Relaxed structures from a DFT study of these cases:
- a (001) superlattice of perovskite SrTiO3 and SrZrO3; 1 and 1 cation planes in turn, stress-free
- perovskite SrZrO3; stress-free

They can include metastable forms, forms that only their symmetry keeps from distorting, and reference structures, such as a clean host or a free molecule. Many lattices were held, and may come from another functional. Learned potentials proposed many of the starting structures, and made any amorphous part.

A crystal, started in the perovskite structure (24 O, 8 Sr, 4 Ti and 4 Zr atoms), loosely relaxed in PBEsol with the lattice free:
40
Lattice="7.9936 0.0113 0.006 0.0113 7.9807 -0.007 0.006 -0.007 8.0065" pbc="T T T"
Sr 4 0.018 0.126
O 5.859 1.921 0.091
O 2.194 2.082 0.09
Sr 3.958 3.955 0.138
Sr 7.991 4.016 0.13
O 1.868 5.826 0.085
O 6.193 6.177 0.085
Sr 7.98 7.98 0.142
O 4.051 6.042 1.845
O 0.05 2.046 1.858
O 5.971 4.04 1.875
O 1.982 7.94 1.884
Ti 5.906 1.942 2.03
Ti 1.91 2.075 2.014
Ti 5.907 5.933 1.991
Ti 1.913 6.064 2.01
O 6.056 0.051 2.131
O 2.066 3.951 2.122
O 4.047 1.962 2.167
O 0.053 5.95 2.152
Sr 3.923 0.004 3.893
Sr 7.933 0.071 3.907
O 1.895 1.799 3.925
O 6.217 2.159 3.927
Sr 3.967 4.046 3.897
Sr 7.935 4.045 3.904
O 5.888 5.874 3.921
O 2.23 6.046 3.919
O 0.024 6.48 5.839
O 5.503 0.024 5.865
O 4.005 2.504 5.861
O 1.509 3.974 5.876
Zr 2.001 1.981 6.011
Zr 5.997 2.022 6.014
Zr 2.01 5.976 6.012
Zr 6.004 6.008 6.015
O 6.523 4.013 6.126
O 2.533 7.963 6.118
O 0.01 1.488 6.164
O 4.022 5.484 6.168

A crystal, started in the perovskite structure (Sr2TiZrO6), loosely relaxed in PBEsol with the lattice free:
{"group": "P2_1", "cell": {"a": 7.993, "b": 7.984, "c": 8.003, "beta": 90.12}, "sites": [["O", "2a", 0.0044, 0.7255, 0.2608], ["O", "2a", 0.0074, 0.005, 0.4744], ["O", "2a", 0.0125, 0.2818, 0.2604], ["O", "2a", 0.0598, 0.5007, 0.9707], ["O", "2a", 0.2451, 0.7436, 0.5069], ["O", "2a", 0.2481, 0.8136, 0.9945], ["O", "2a", 0.2519, 0.1863, 0.9927], ["O", "2a", 0.2549, 0.2589, 0.5061], ["O", "2a", 0.4364, 0.4997, 0.023], ["O", "2a", 0.4895, 0.7815, 0.2607], ["O", "2a", 0.4933, 0.0055, 0.5253], ["O", "2a", 0.5, 0.7272, 0.7397], ["Sr", "2a", 0.2454, 0.994, 0.7339], ["Sr", "2a", 0.2468, 0.9963, 0.2599], ["Sr", "2a", 0.2471, 0.4973, 0.268], ["Sr", "2a", 0.2597, 0.4939, 0.7347], ["Ti", "2a", 0.0085, 0.737, 0.5021], ["Ti", "2a", 0.4908, 0.2377, 0.5015], ["Zr", "2a", 0.0016, 0.2492, 0], ["Zr", "2a", 0.4981, 0.749, 0.0002]]}

A crystal, started in the perovskite structure (Sr2TiZrO6), relaxed in PBEsol with the lattice free:
{"group": "Pc", "cell": {"a": 7.997, "b": 5.655, "c": 5.655, "beta": 90.11}, "sites": [["O", "2a", 0.0102, 0.2126, 0.9862], ["O", "2a", 0.2319, 0.4902, 0.2441], ["O", "2a", 0.2671, 0.0007, 0.7333], ["O", "2a", 0.4889, 0.2889, 0.9801], ["O", "2a", 0.7297, 0.0616, 0.3047], ["O", "2a", 0.7666, 0.4369, 0.68], ["Sr", "2a", 0.0168, 0.2446, 0.5024], ["Sr", "2a", 0.4871, 0.2529, 0.513], ["Ti", "2a", 0.251, 0.2501, 0.0188], ["Zr", "2a", 0.7506, 0.2508, 0.9963]]}

A crystal, started in the perovskite structure (Sr2TiZrO6), relaxed in r2SCAN+rVV10 with the lattice free:
{"group": "Pc", "cell": {"a": 8.029, "b": 5.659, "c": 5.659, "beta": 90.13}, "sites": [["O", "2a", 0.0105, 0.2186, 0.9878], ["O", "2a", 0.2351, 0.4901, 0.2445], ["O", "2a", 0.2644, 0.0015, 0.733], ["O", "2a", 0.4889, 0.2823, 0.9829], ["O", "2a", 0.7336, 0.0627, 0.3064], ["O", "2a", 0.7642, 0.437, 0.6808], ["Sr", "2a", 0.0161, 0.2457, 0.5007], ["Sr", "2a", 0.486, 0.2528, 0.5095], ["Ti", "2a", 0.2506, 0.2499, 0.017], ["Zr", "2a", 0.7503, 0.2505, 0.9962]]}

A crystal, started in the perovskite structure (Sr2TiZrO6), relaxed in LDA with the lattice free:
{"group": "Pc", "cell": {"a": 7.949, "b": 5.593, "c": 5.583, "beta": 90.18}, "sites": [["O", "2a", 0.2337, 0.433, 0.3234], ["O", "2a", 0.2693, 0.066, 0.69], ["O", "2a", 0.511, 0.2878, 0.0181], ["O", "2a", 0.7335, 0.0026, 0.2651], ["O", "2a", 0.7673, 0.4911, 0.7536], ["O", "2a", 0.9896, 0.2134, 0.012], ["Sr", "2a", 0.5145, 0.2534, 0.4894], ["Sr", "2a", 0.9827, 0.2449, 0.5002], ["Ti", "2a", 0.7492, 0.25, 0.9856], ["Zr", "2a", 0.2495, 0.2506, 0.0038]]}
